Relaxed structures from a DFT study of interstitial C near the interface of SiO2 on 4H-SiC(11-20)

They can include metastable forms and reference structures, such as a clean host or a free molecule. Learned potentials proposed many of the starting structures, and made any amorphous part.

A periodic cell (C81H4O57Si106), relaxed in r2SCAN:
248
Lattice="10.6618 0 0 0 10.0772 0 0.455 0.5969 26.1351" pbc="T T T"
C 8.094 2.119 0.511
Si 2.798 0.165 0.61
C 2.815 2.085 0.57
C 4.545 7.084 0.646
C 6.411 9.524 0.607
Si 8.11 0.218 0.707
Si 4.562 5.194 0.702
C 10.046 7.228 0.738
Si 6.336 7.629 0.65
Si 1.01 2.638 0.752
Si 6.321 2.73 0.755
C 0.922 4.535 0.76
C 6.327 4.602 0.799
Si 9.912 5.358 0.771
C 1.083 9.521 0.751
Si 1.172 7.675 0.874
Si 9.01 2.734 2.124
Si 0.117 0.176 2.214
Si 5.439 0.154 2.151
C 5.451 2.042 2.243
C 0.108 2.059 2.245
Si 3.687 2.672 2.169
C 3.674 4.555 2.219
C 7.262 7.111 2.208
Si 3.711 7.716 2.231
Si 9.037 7.775 2.225
C 3.666 9.62 2.181
C 9.005 9.662 2.219
C 9.016 4.624 2.252
Si 1.901 5.165 2.27
Si 7.239 5.227 2.293
C 1.975 7.034 2.355
Si 2.79 0.169 3.731
Si 8.117 0.197 3.747
C 2.782 2.06 3.721
C 8.122 2.09 3.707
C 4.602 7.099 3.748
Si 6.368 7.733 3.75
C 6.347 9.617 3.713
Si 1 2.681 3.778
Si 6.339 2.683 3.77
C 1.004 4.562 3.798
C 6.337 4.573 3.797
Si 4.565 5.199 3.761
Si 9.897 5.214 3.792
C 9.903 7.116 3.771
Si 1.023 7.72 3.804
C 1.016 9.61 3.75
Si 0.121 0.167 5.294
Si 5.452 0.166 5.273
C 0.115 2.057 5.308
C 5.452 2.059 5.302
Si 3.672 2.68 5.274
Si 9.004 2.693 5.279
C 3.672 4.569 5.292
C 9.004 4.579 5.316
Si 1.899 5.2 5.319
Si 7.228 5.207 5.323
C 1.907 7.096 5.324
C 7.24 7.104 5.297
Si 3.685 7.721 5.271
Si 9.009 7.733 5.303
C 3.677 9.61 5.272
C 9.001 9.625 5.288
Si 2.786 0.163 6.816
Si 8.115 0.172 6.83
C 2.782 2.055 6.813
C 8.113 2.065 6.826
Si 1.004 2.682 6.846
Si 6.337 2.685 6.845
C 1.006 4.57 6.85
Si 4.561 5.197 6.827
Si 9.893 5.207 6.848
C 4.569 7.09 6.787
C 9.894 7.104 6.839
Si 1.009 7.723 6.843
Si 6.34 7.723 6.829
C 1.008 9.612 6.834
C 6.339 9.612 6.821
C 6.338 4.574 6.854
Si 3.678 7.713 8.302
C 5.451 2.059 8.389
C 10.775 2.061 8.39
Si 3.667 2.67 8.358
Si 9.001 2.689 8.375
C 3.669 4.557 8.359
C 9.002 4.576 8.38
Si 1.894 5.197 8.384
Si 7.228 5.207 8.39
C 1.895 7.096 8.37
C 7.227 7.102 8.374
Si 8.993 7.729 8.369
C 3.677 9.6 8.353
C 9.001 9.618 8.37
Si 5.454 10.24 8.371
Si 10.778 10.248 8.375
C 4.583 7.07 9.786
C 2.77 2.016 9.878
C 8.118 2.068 9.925
Si 1.003 2.679 9.935
Si 6.339 2.686 9.939
C 1.002 4.565 9.922
C 6.351 4.58 9.936
Si 4.566 5.171 9.896
Si 9.889 5.208 9.915
C 9.869 7.103 9.902
Si 0.967 7.725 9.885
Si 6.346 7.726 9.917
C 0.999 9.612 9.916
C 6.345 9.612 9.917
Si 2.782 10.216 9.897
Si 8.124 10.249 9.917
Si 3.599 7.677 11.214
Si 3.658 2.613 11.406
C 3.657 4.458 11.383
C 1.838 7.094 11.386
C 3.693 9.555 11.448
C 5.447 2.05 11.482
C 10.779 2.08 11.513
Si 9.007 2.711 11.463
C 9.011 4.598 11.463
Si 1.916 5.194 11.453
Si 7.213 5.224 11.493
C 7.243 7.133 11.492
Si 9.047 7.741 11.469
C 9.017 9.632 11.459
Si 5.46 10.238 11.464
Si 10.798 10.253 11.475
C 4.085 6.717 12.63
C 2.755 1.988 12.924
C 8.105 2.092 13.002
Si 6.332 2.697 13.048
C 1.087 4.622 13.041
C 6.314 4.588 13.038
Si 4.436 4.992 13.011
Si 9.948 5.238 12.978
C 9.978 7.12 13.016
Si 1.121 7.729 13.02
C 1.025 9.605 13.021
C 6.363 9.73 13.021
Si 2.798 10.174 13.011
Si 8.132 10.287 12.997
Si 1.039 2.721 13.062
Si 6.552 7.893 13.076
C 4.95 7.235 13.515
Si 3.565 2.53 14.474
Si 8.987 2.764 14.455
C 9.026 4.639 14.495
Si 7.26 5.333 14.515
C 9.029 9.579 14.47
Si 10.725 10.244 14.51
C 5.376 2.045 14.594
C 10.733 2.058 14.591
Si 2.005 5.316 14.597
C 2.11 7.204 14.62
C 7.351 7.199 14.611
Si 9.099 7.718 14.57
C 3.769 9.513 14.551
Si 5.499 10.247 14.637
C 3.691 4.421 14.65
Si 3.923 7.684 14.89
H 8.546 9.964 15.376
H 2.883 1.956 15.65
O 0.971 5.011 15.818
O 5.511 2.69 15.907
O 6.401 5.043 15.876
Si 10.04 5.314 15.93
O 9.819 6.945 15.876
O 3.077 9.402 15.892
O 0.576 9.534 15.894
O 6.302 9.519 15.875
O 8.464 2.349 15.972
O 0.351 2.418 16.01
Si 4.986 4.262 16.018
Si 1.71 8.397 16.017
Si 6.412 7.879 16.119
O 4.834 7.407 16.243
Si 9.697 2.799 16.958
O 9.619 4.422 17.233
O 1.598 7.627 17.417
O 4.352 4.598 17.451
O 7.19 7.552 17.5
O 9.684 2.051 18.358
Si 4.575 4.29 19.011
Si 1.751 7.822 19.011
Si 7.268 8.181 18.995
O 8.668 8.995 19.076
O 3.34 8.039 19.221
O 5.903 9.047 19.152
O 4.042 2.819 19.321
O 6.146 4.343 19.372
O 0.702 8.985 19.441
O 3.752 10.436 19.616
Si 9.349 2.149 19.934
O 3.77 5.341 19.909
O 1.417 6.503 19.896
Si 4.447 9.024 19.852
Si 9.909 9.286 20.09
O 1.735 2.006 20.237
O 7.792 2.46 20.178
O 7.292 7.126 20.208
Si 3.324 1.741 20.251
O 9.775 0.739 20.562
O 10.21 3.28 20.698
Si 6.891 3.702 20.662
Si 2.498 5.717 20.824
Si 1.017 2.997 21.297
O 1.798 4.402 21.424
O 7.765 4.86 21.351
O 9.777 8.431 21.439
O 4.636 8.651 21.413
Si 7.226 6.35 21.624
O 5.808 3.248 21.75
O 3.723 1.768 21.814
O 3.06 6.619 22.049
O 5.702 6.369 22.181
Si 4.452 7.379 22.393
Si 5.008 2.205 22.668
O 1.004 2.304 22.771
O 8.17 6.976 22.775
Si 9.014 8.348 22.85
O 5.915 0.922 22.976
O 7.993 9.56 23.143
Si 7.199 0.658 23.92
O 8.087 2.021 23.919
O 4.444 7.913 23.912
O 4.541 2.9 24.036
O 10.038 3.779 24.039
O 10.157 8.274 23.991
Si 0.854 3.133 24.149
O 2.222 4.017 24.327
O 7.586 4.558 24.425
Si 8.643 3.304 24.737
Si 3.635 3.668 25.111
Si 3.964 8.361 25.373
Si 10.304 8.988 25.419
O 6.472 10.477 25.375
O 4.31 5.101 25.515
Si 7.761 5.798 25.49
O 7.441 7.422 25.454
O 0.968 9.963 25.526
O 3.868 10 25.471
O 9.146 10.119 25.523
O 0.753 2.45 25.62
H 6.007 2.885 25.727
O 9.37 5.659 25.667
O 2.473 7.752 25.688
H 1.903 5.529 26.024

A periodic cell (C81H4O57Si106, charge -1, net moment 1 μB), relaxed in r2SCAN:
248
Lattice="10.6618 0 0 0 10.0772 0 0.455 0.5969 26.1351" pbc="T T T"
C 8.092 2.131 0.515
Si 2.793 0.175 0.616
C 2.799 2.096 0.593
C 4.539 7.095 0.646
C 6.413 9.533 0.621
Si 8.109 0.229 0.713
Si 4.559 5.203 0.705
C 10.04 7.243 0.734
Si 6.332 7.639 0.66
Si 0.999 2.653 0.763
Si 6.317 2.743 0.76
C 0.917 4.55 0.763
C 6.325 4.616 0.804
Si 9.908 5.373 0.773
C 1.076 9.535 0.752
Si 1.166 7.69 0.877
Si 9.003 2.749 2.13
Si 0.113 0.192 2.219
Si 5.434 0.169 2.156
C 5.444 2.058 2.246
Si 3.679 2.688 2.182
C 3.668 4.572 2.222
C 7.258 7.124 2.213
Si 3.705 7.731 2.238
Si 9.033 7.79 2.226
C 3.661 9.635 2.184
C 9.003 9.677 2.22
C 0.099 2.075 2.252
C 9.011 4.64 2.252
Si 1.896 5.182 2.274
Si 7.233 5.242 2.299
C 1.969 7.051 2.357
Si 2.784 0.188 3.739
Si 8.11 0.215 3.75
C 2.774 2.08 3.731
C 8.113 2.108 3.706
C 6.34 9.636 3.713
Si 0.993 2.701 3.785
Si 6.33 2.702 3.775
C 0.998 4.582 3.798
C 6.33 4.591 3.797
Si 4.559 5.219 3.767
Si 9.892 5.233 3.793
C 4.595 7.119 3.757
C 9.899 7.134 3.769
Si 1.019 7.739 3.811
Si 6.362 7.752 3.755
C 1.011 9.629 3.751
Si 0.113 0.189 5.298
Si 5.444 0.187 5.277
C 0.106 2.08 5.31
C 5.441 2.08 5.303
Si 3.663 2.704 5.288
Si 8.995 2.714 5.282
C 3.666 4.594 5.293
C 8.996 4.6 5.31
Si 1.892 5.224 5.322
Si 7.22 5.228 5.324
C 1.903 7.12 5.328
C 7.234 7.125 5.293
Si 3.68 7.745 5.293
Si 9.004 7.755 5.304
C 3.669 9.634 5.277
C 8.994 9.646 5.284
Si 2.777 0.19 6.828
Si 8.105 0.194 6.83
C 2.772 2.084 6.824
C 8.102 2.087 6.82
C 0.996 4.596 6.844
C 6.327 4.596 6.846
Si 4.553 5.227 6.834
Si 9.885 5.231 6.845
C 4.563 7.123 6.816
C 9.892 7.128 6.831
Si 6.336 7.748 6.831
C 0.998 9.638 6.831
C 6.329 9.637 6.816
Si 0.994 2.709 6.854
Si 6.324 2.707 6.85
Si 1.006 7.75 6.852
Si 10.768 0.196 8.379
C 5.434 2.084 8.385
C 10.766 2.09 8.39
Si 3.655 2.709 8.379
Si 8.989 2.712 8.375
C 3.658 4.595 8.353
C 8.991 4.599 8.364
Si 1.886 5.232 8.381
Si 7.216 5.228 8.384
C 1.894 7.127 8.371
C 7.225 7.123 8.359
Si 3.669 7.749 8.355
Si 8.999 7.752 8.37
C 3.66 9.639 8.36
C 8.991 9.64 8.36
Si 5.436 10.266 8.371
C 2.766 2.089 9.912
C 8.097 2.085 9.907
Si 0.993 2.722 9.945
Si 6.317 2.705 9.943
C 0.994 4.607 9.907
C 6.319 4.593 9.91
Si 4.545 5.223 9.892
Si 9.88 5.233 9.899
C 4.557 7.119 9.861
C 9.897 7.128 9.89
Si 6.332 7.743 9.9
Si 1.007 7.757 9.911
C 0.99 9.649 9.909
C 6.322 9.635 9.901
Si 2.766 10.277 9.912
Si 8.098 10.268 9.906
C 3.658 4.578 11.405
C 8.973 4.596 11.411
Si 1.895 5.243 11.445
C 1.9 7.142 11.433
C 7.255 7.113 11.41
Si 3.68 7.768 11.401
Si 9.012 7.758 11.427
C 3.653 9.642 11.431
C 8.99 9.648 11.429
C 5.428 2.077 11.489
C 10.764 2.116 11.503
Si 3.654 2.698 11.475
Si 8.982 2.713 11.452
Si 7.203 5.217 11.454
Si 5.423 10.262 11.457
Si 10.764 10.302 11.457
C 4.656 7.133 12.799
Si 9.89 5.249 12.908
Si 4.551 5.3 12.89
Si 6.363 7.758 12.925
C 2.762 2.042 12.987
C 8.07 2.068 12.981
C 0.986 4.641 12.963
C 6.303 4.576 13.02
C 9.9 7.136 12.953
Si 1.006 7.82 12.965
C 6.317 9.624 12.961
C 0.968 9.68 12.982
Si 2.779 10.195 13.025
Si 8.074 10.246 12.975
Si 1.03 2.749 13.077
Si 6.292 2.675 13.079
Si 8.97 2.755 14.419
C 9.018 4.627 14.424
C 3.556 5.269 14.419
Si 1.783 5.508 14.445
Si 7.267 5.282 14.476
C 7.226 7.138 14.487
C 1.892 7.334 14.484
Si 3.829 7.34 14.467
Si 8.982 7.707 14.496
C 3.745 9.354 14.492
C 8.979 9.566 14.455
Si 10.682 10.252 14.509
C 5.435 1.883 14.644
C 10.71 2.067 14.588
Si 3.587 2.352 14.626
Si 5.458 10.095 14.581
C 3.947 4.059 15.082
H 8.472 9.939 15.352
H 2.894 1.583 15.676
O 0.908 5.067 15.747
O 9.661 6.941 15.828
O 3.093 9.394 15.821
O 8.452 2.357 15.94
O 6.643 4.83 15.91
Si 9.972 5.33 15.873
O 4.794 7.242 15.86
Si 1.741 8.449 15.93
O 6.263 9.417 15.851
O 0.57 9.578 15.893
O 0.327 2.442 16.008
O 5.739 2.352 16.017
Si 6.312 7.779 16.002
Si 5.322 3.941 16.203
Si 9.661 2.828 16.93
O 9.582 4.449 17.195
O 1.623 7.606 17.312
O 7.024 7.427 17.441
O 4.729 4.461 17.601
O 9.568 2.105 18.346
Si 1.788 7.747 18.899
Si 7.242 8.044 18.926
O 8.676 8.819 19
Si 4.741 4.231 19.16
O 3.37 7.998 19.154
O 5.936 8.983 19.168
O 0.713 8.868 19.383
O 4.153 2.785 19.478
O 6.285 4.292 19.592
O 3.786 10.393 19.617
O 1.492 6.415 19.794
Si 4.464 8.968 19.823
Si 9.359 2.088 19.938
O 3.874 5.321 19.949
Si 9.914 9.173 20
O 7.286 7 20.17
Si 3.375 1.675 20.304
O 1.788 1.947 20.259
O 9.81 0.638 20.432
O 7.842 2.362 20.403
O 10.254 3.203 20.689
Si 2.546 5.679 20.786
Si 6.984 3.633 20.881
Si 1.061 2.957 21.29
O 1.841 4.364 21.389
O 9.787 8.386 21.401
O 4.623 8.607 21.392
O 7.835 4.827 21.538
Si 7.233 6.322 21.639
O 3.741 1.676 21.874
O 5.842 3.217 21.923
O 3.05 6.592 22.035
O 5.705 6.347 22.197
Si 4.444 7.35 22.387
Si 5.003 2.132 22.748
O 1.027 2.301 22.783
O 8.14 7.028 22.776
Si 9.037 8.363 22.819
O 5.916 0.849 23.02
O 8.06 9.606 23.119
Si 7.23 0.647 23.935
O 8.07 2.04 23.928
O 4.421 7.904 23.904
O 10.036 3.779 24.035
O 10.171 8.29 23.975
O 4.497 2.811 24.109
Si 0.856 3.141 24.152
O 2.221 4.032 24.334
O 7.584 4.571 24.438
Si 8.64 3.317 24.744
Si 3.62 3.664 25.138
Si 3.959 8.369 25.369
Si 10.3 8.999 25.41
O 6.486 10.468 25.384
O 4.317 5.094 25.516
Si 7.759 5.812 25.498
O 7.441 7.437 25.462
O 0.96 9.979 25.526
O 3.865 10.009 25.474
O 9.138 10.129 25.52
O 0.749 2.466 25.626
H 6.01 2.896 25.731
O 9.371 5.671 25.665
O 2.466 7.766 25.69
H 1.897 5.54 26.025

A periodic cell (C81H4O57Si106, charge +2), relaxed in r2SCAN:
248
Lattice="10.6618 0 0 0 10.0772 0 0.455 0.5969 26.1351" pbc="T T T"
C 8.097 2.127 0.513
Si 2.797 0.175 0.607
C 2.816 2.095 0.58
Si 6.337 7.638 0.648
C 6.413 9.533 0.606
Si 8.113 0.227 0.7
Si 4.564 5.204 0.703
C 4.546 7.093 0.65
C 10.046 7.237 0.735
C 1.082 9.53 0.748
Si 1.013 2.651 0.758
Si 6.324 2.739 0.753
C 0.927 4.546 0.768
C 6.329 4.61 0.803
Si 9.915 5.369 0.767
Si 1.171 7.686 0.873
Si 5.441 0.166 2.144
Si 9.014 2.745 2.118
Si 0.119 0.189 2.208
C 5.455 2.054 2.249
Si 3.692 2.685 2.169
C 3.678 4.568 2.231
C 7.264 7.122 2.212
Si 3.712 7.729 2.232
Si 9.04 7.787 2.218
C 3.668 9.632 2.185
C 9.008 9.673 2.22
C 0.112 2.072 2.255
C 9.02 4.635 2.257
Si 1.905 5.179 2.272
Si 7.242 5.239 2.29
C 1.977 7.048 2.362
Si 2.793 0.184 3.726
Si 8.12 0.211 3.74
C 2.787 2.075 3.732
C 8.126 2.103 3.712
Si 6.373 7.747 3.745
C 6.35 9.631 3.716
Si 1.005 2.696 3.778
Si 6.345 2.697 3.765
C 1.01 4.577 3.81
C 6.342 4.587 3.805
Si 4.571 5.214 3.765
Si 9.903 5.228 3.788
C 4.605 7.114 3.765
C 9.908 7.129 3.776
Si 1.027 7.735 3.803
C 1.02 9.625 3.755
Si 0.124 0.184 5.287
Si 5.457 0.183 5.263
C 0.12 2.074 5.319
C 5.456 2.075 5.309
Si 3.678 2.699 5.272
Si 9.009 2.708 5.273
C 3.68 4.588 5.314
C 9.011 4.594 5.325
Si 1.905 5.218 5.322
Si 7.235 5.222 5.317
C 1.915 7.114 5.339
C 7.246 7.119 5.301
Si 3.69 7.741 5.28
Si 9.016 7.749 5.295
C 3.682 9.628 5.28
C 9.006 9.64 5.292
Si 2.789 0.186 6.805
Si 8.12 0.188 6.819
C 2.788 2.079 6.828
C 8.118 2.081 6.832
Si 1.009 2.702 6.844
Si 6.342 2.7 6.837
Si 4.572 5.218 6.84
Si 9.901 5.223 6.845
C 4.581 7.113 6.827
C 9.906 7.119 6.846
Si 1.017 7.744 6.843
Si 6.355 7.744 6.819
C 1.012 9.631 6.841
C 6.344 9.63 6.824
C 1.014 4.589 6.869
C 6.344 4.59 6.864
Si 3.676 7.742 8.319
C 5.45 2.078 8.394
C 10.778 2.081 8.402
Si 3.674 2.706 8.354
Si 9.003 2.703 8.368
C 3.68 4.591 8.401
C 9.01 4.591 8.393
Si 1.902 5.217 8.392
Si 7.237 5.22 8.381
C 1.91 7.115 8.392
C 7.244 7.115 8.372
Si 9.017 7.744 8.363
C 3.676 9.629 8.362
C 9.005 9.63 8.375
Si 5.455 10.262 8.353
Si 10.777 10.265 8.365
C 2.769 2.09 9.892
C 8.113 2.076 9.927
Si 0.994 2.707 9.937
Si 6.338 2.698 9.926
C 6.346 4.59 9.941
Si 4.572 5.197 9.934
Si 9.899 5.215 9.916
C 4.592 7.102 9.874
C 9.915 7.111 9.912
Si 1.011 7.744 9.901
Si 6.373 7.746 9.885
C 1.003 9.634 9.921
C 6.341 9.627 9.916
Si 2.76 10.296 9.857
Si 8.123 10.26 9.903
C 1.016 4.594 9.953
Si 3.596 7.872 11.205
Si 3.647 2.645 11.435
C 7.294 7.104 11.429
Si 9.08 7.74 11.445
C 3.653 9.688 11.409
Si 5.45 10.28 11.431
C 5.439 2.075 11.487
C 10.769 2.081 11.516
Si 9 2.699 11.455
C 3.674 4.541 11.497
C 9.015 4.585 11.468
Si 1.912 5.206 11.485
Si 7.233 5.195 11.47
C 1.931 7.117 11.461
C 9.008 9.626 11.455
Si 10.782 10.262 11.461
C 4.807 7.451 12.568
C 2.726 2.004 12.938
Si 6.608 7.877 12.941
C 8.099 2.061 13.004
C 6.35 4.535 13.045
Si 9.928 5.221 12.983
C 9.954 7.106 13.006
Si 1.069 7.73 13.021
C 0.989 9.602 13.018
C 6.339 9.696 12.995
Si 2.732 10.221 12.966
Si 8.135 10.264 12.993
Si 6.336 2.642 13.055
Si 1.006 2.714 13.067
C 1.062 4.609 13.059
Si 4.507 4.785 13.146
C 4.434 6.59 13.402
C 3.753 9.491 14.411
Si 3.521 2.425 14.533
Si 8.969 2.738 14.466
C 9.01 4.615 14.497
Si 7.256 5.274 14.514
C 7.257 7.152 14.509
Si 9.039 7.691 14.541
C 8.999 9.549 14.484
Si 10.7 10.235 14.516
C 5.356 1.996 14.603
C 10.711 2.044 14.602
Si 1.937 5.23 14.642
C 2.01 7.13 14.586
Si 5.483 10.204 14.61
C 3.626 4.291 14.72
Si 3.73 7.732 14.826
H 8.508 9.934 15.388
H 2.859 1.755 15.668
O 3.123 9.17 15.845
O 5.487 2.616 15.925
O 0.91 5.004 15.867
O 6.378 4.976 15.851
O 9.718 6.923 15.863
O 4.82 7.206 15.909
O 6.205 9.434 15.857
O 0.607 9.534 15.883
O 8.431 2.319 15.967
O 0.315 2.415 16.015
Si 9.973 5.292 15.957
Si 6.362 7.798 16.044
Si 1.628 8.311 16.028
Si 4.969 4.189 16.073
Si 9.651 2.773 16.98
O 9.539 4.399 17.241
O 1.54 7.527 17.401
O 7.069 7.451 17.443
O 4.345 4.579 17.479
O 9.65 2.021 18.363
Si 1.696 7.781 19.013
Si 7.202 8.091 18.962
O 8.612 8.892 19.005
Si 4.543 4.282 19.061
O 3.276 8.069 19.147
O 5.846 8.966 19.094
O 3.937 2.843 19.354
O 6.119 4.301 19.379
O 0.62 8.931 19.372
O 3.792 10.446 19.602
Si 4.407 8.998 19.833
O 3.764 5.384 19.914
O 1.395 6.476 19.915
Si 9.308 2.101 19.951
Si 9.832 9.213 20.05
O 7.757 2.432 20.179
O 7.236 7.053 20.181
Si 3.294 1.71 20.28
O 1.694 1.905 20.272
O 9.689 0.66 20.522
O 10.187 3.209 20.718
Si 6.866 3.673 20.681
Si 2.476 5.685 20.847
Si 0.998 2.933 21.313
O 1.799 4.335 21.384
O 7.741 4.831 21.365
O 9.726 8.37 21.405
O 4.579 8.597 21.38
Si 7.191 6.319 21.631
O 5.766 3.228 21.749
O 3.699 1.732 21.837
O 3.021 6.578 22.082
O 5.667 6.341 22.184
Si 4.418 7.348 22.401
Si 4.987 2.182 22.685
O 0.996 2.277 22.799
O 8.127 6.971 22.772
Si 8.992 8.333 22.841
O 5.906 0.906 22.978
O 7.992 9.56 23.133
Si 7.198 0.654 23.917
O 8.077 2.024 23.917
O 4.431 7.917 23.906
O 4.535 2.89 24.05
O 10.036 3.78 24.04
O 10.147 8.274 23.974
Si 0.848 3.13 24.163
O 2.217 4.017 24.332
O 7.582 4.564 24.428
Si 8.638 3.307 24.73
Si 3.631 3.674 25.115
Si 3.963 8.369 25.37
Si 10.304 8.992 25.403
O 6.472 10.477 25.375
O 4.308 5.106 25.522
Si 7.763 5.804 25.489
O 7.444 7.43 25.458
O 0.968 9.968 25.523
O 3.87 10.008 25.473
O 9.146 10.123 25.518
O 0.746 2.459 25.639
H 6.006 2.885 25.732
O 9.372 5.662 25.669
O 2.475 7.756 25.695
H 1.909 5.539 26.032

A periodic cell (C81H4O57Si106, charge +2), relaxed in r2SCAN:
248
Lattice="10.6618 0 0 0 10.0772 0 0.455 0.5969 26.1351" pbc="T T T"
C 8.091 2.13 0.507
Si 2.789 0.178 0.61
C 2.794 2.096 0.593
C 6.413 9.53 0.612
Si 8.108 0.23 0.699
Si 6.316 2.742 0.746
Si 4.557 5.203 0.693
C 4.539 7.094 0.651
C 10.037 7.243 0.729
Si 6.33 7.638 0.652
C 1.074 9.536 0.749
Si 0.996 2.654 0.756
C 0.915 4.55 0.755
C 6.322 4.614 0.796
Si 9.906 5.374 0.758
Si 1.163 7.691 0.869
Si 5.43 0.17 2.139
Si 9 2.75 2.112
Si 0.108 0.194 2.206
C 0.094 2.076 2.248
C 5.44 2.057 2.239
Si 3.676 2.689 2.169
C 3.664 4.572 2.216
C 9.007 4.64 2.243
C 7.254 7.124 2.212
Si 3.701 7.732 2.232
Si 9.028 7.79 2.213
C 3.658 9.635 2.184
C 8.999 9.677 2.214
Si 1.893 5.183 2.258
Si 7.23 5.242 2.283
C 1.965 7.052 2.356
Si 2.778 0.188 3.725
Si 8.103 0.216 3.731
C 2.769 2.079 3.726
C 8.107 2.108 3.7
Si 4.554 5.221 3.749
Si 6.356 7.753 3.741
C 1.006 9.63 3.749
C 6.335 9.636 3.709
Si 0.988 2.702 3.767
Si 6.326 2.703 3.755
C 0.992 4.582 3.791
C 6.324 4.591 3.79
Si 9.887 5.234 3.774
C 4.589 7.119 3.763
C 9.893 7.135 3.768
Si 1.012 7.741 3.796
Si 0.105 0.19 5.277
Si 5.437 0.188 5.256
C 0.099 2.08 5.304
C 5.434 2.08 5.295
Si 3.657 2.705 5.263
Si 8.988 2.715 5.258
C 3.658 4.595 5.288
C 8.988 4.601 5.303
Si 1.885 5.226 5.3
Si 7.215 5.23 5.3
C 1.895 7.12 5.329
C 7.226 7.125 5.295
Si 3.671 7.746 5.283
Si 8.995 7.756 5.287
C 3.663 9.633 5.278
C 8.986 9.646 5.281
Si 2.766 0.19 6.806
Si 8.096 0.195 6.806
C 2.762 2.083 6.816
C 8.093 2.088 6.814
Si 0.985 2.711 6.826
Si 6.319 2.709 6.819
C 0.987 4.597 6.837
C 6.318 4.597 6.837
Si 4.546 5.23 6.808
Si 9.876 5.233 6.819
C 4.553 7.124 6.83
C 9.881 7.129 6.834
Si 0.995 7.751 6.833
Si 6.326 7.75 6.814
C 0.99 9.639 6.829
C 6.32 9.637 6.815
Si 10.755 0.196 8.35
Si 3.648 2.712 8.337
Si 8.978 2.714 8.344
C 3.647 4.598 8.347
Si 1.874 5.234 8.349
Si 7.207 5.232 8.349
Si 5.426 10.266 8.344
C 5.423 2.083 8.375
C 10.753 2.089 8.382
C 8.979 4.6 8.357
C 1.883 7.128 8.377
C 7.211 7.126 8.366
Si 3.657 7.749 8.351
Si 8.986 7.753 8.352
C 3.651 9.636 8.365
C 8.979 9.641 8.36
C 2.748 2.081 9.893
C 8.085 2.086 9.902
Si 0.973 2.722 9.908
Si 6.314 2.71 9.893
C 0.978 4.605 9.892
C 6.304 4.596 9.894
Si 4.537 5.234 9.854
Si 9.865 5.236 9.87
C 4.543 7.128 9.903
C 9.879 7.129 9.899
Si 6.322 7.746 9.888
Si 0.988 7.758 9.888
C 0.976 9.649 9.907
C 6.308 9.637 9.903
Si 2.751 10.267 9.881
Si 8.085 10.269 9.881
Si 3.651 2.718 11.378
Si 8.968 2.719 11.422
C 3.635 4.586 11.383
C 8.959 4.601 11.404
Si 1.862 5.246 11.399
Si 7.199 5.224 11.4
C 1.883 7.14 11.437
C 7.227 7.117 11.433
Si 3.655 7.746 11.433
Si 9 7.758 11.421
C 8.972 9.645 11.429
Si 5.418 10.26 11.43
Si 10.734 10.298 11.419
C 5.409 2.077 11.475
C 10.747 2.114 11.495
C 3.641 9.637 11.459
C 2.723 2.101 12.947
C 0.944 4.654 12.935
Si 4.553 5.197 12.861
Si 9.842 5.266 12.898
C 4.598 7.092 12.92
Si 1.011 7.815 12.945
Si 2.688 10.271 12.932
C 8.066 2.06 12.982
Si 6.33 2.698 12.979
Si 0.956 2.776 13.048
C 6.31 4.568 12.975
C 9.898 7.151 12.978
Si 6.341 7.729 12.951
C 6.309 9.614 12.959
C 0.94 9.684 12.973
Si 8.086 10.237 12.965
Si 3.682 2.511 14.394
Si 8.948 2.765 14.429
C 8.98 4.638 14.431
C 3.507 5.008 14.433
Si 7.232 5.276 14.447
Si 1.713 5.457 14.404
C 7.203 7.135 14.512
C 1.982 7.309 14.478
Si 8.968 7.713 14.514
C 8.971 9.573 14.481
Si 5.546 10.138 14.549
Si 10.668 10.273 14.494
C 10.696 2.083 14.586
Si 3.818 6.862 14.577
C 3.676 9.811 14.568
C 5.43 1.949 14.651
H 8.476 9.961 15.379
C 3.597 3.92 15.506
O 0.87 5.092 15.731
O 3.208 9.382 15.688
O 6.434 4.823 15.783
O 9.667 6.961 15.839
O 6.182 9.406 15.848
O 0.685 9.619 15.841
O 8.441 2.359 15.942
Si 9.924 5.339 15.89
O 4.736 7.234 15.87
Si 1.73 8.402 15.911
O 5.76 2.35 15.981
O 0.32 2.452 16.002
Si 6.296 7.76 16.033
Si 5.245 3.901 16.333
H 2.83 3.972 16.276
Si 9.644 2.819 16.959
O 9.556 4.447 17.193
O 1.767 7.62 17.288
O 6.996 7.413 17.446
O 4.837 4.517 17.723
O 9.534 2.093 18.353
Si 1.865 7.72 18.924
Si 7.26 8.014 18.967
O 8.71 8.755 18.976
O 3.442 7.985 19.139
O 5.976 8.985 19.17
Si 4.819 4.2 19.29
O 0.734 8.801 19.328
O 4.175 2.754 19.446
O 6.374 4.207 19.637
O 3.807 10.375 19.606
O 1.578 6.361 19.752
Si 4.511 8.967 19.855
Si 9.388 2.049 19.971
O 3.953 5.294 20.049
Si 9.946 9.117 19.992
O 1.819 1.941 20.248
O 7.284 6.948 20.173
Si 3.4 1.656 20.314
O 9.877 0.59 20.381
O 7.89 2.296 20.491
O 10.294 3.182 20.665
Si 2.586 5.657 20.832
Si 7.048 3.582 20.966
Si 1.089 2.936 21.301
O 1.863 4.348 21.4
O 9.815 8.344 21.389
O 4.662 8.595 21.407
O 7.876 4.807 21.584
Si 7.248 6.294 21.672
O 3.765 1.663 21.873
O 5.853 3.202 21.953
O 3.054 6.615 22.049
O 5.714 6.324 22.209
Si 4.467 7.342 22.415
Si 5.017 2.105 22.776
O 1.036 2.278 22.783
O 8.149 7.034 22.779
Si 9.062 8.358 22.816
O 5.93 0.82 23.014
O 8.096 9.615 23.087
Si 7.252 0.633 23.929
O 8.067 2.041 23.917
O 4.446 7.904 23.919
O 10.038 3.769 24.017
O 10.193 8.287 23.968
O 4.493 2.784 24.123
Si 0.855 3.13 24.151
O 2.221 4.02 24.327
O 7.581 4.569 24.431
Si 8.642 3.317 24.732
Si 3.617 3.659 25.136
Si 3.962 8.374 25.375
Si 10.304 9 25.402
O 6.493 10.454 25.372
O 4.315 5.09 25.509
Si 7.759 5.811 25.488
O 7.442 7.437 25.459
O 0.961 9.982 25.525
O 3.87 10.013 25.475
O 9.136 10.126 25.508
O 0.742 2.463 25.627
H 6.006 2.885 25.724
O 9.37 5.665 25.654
O 2.469 7.766 25.689
H 1.896 5.539 26.016
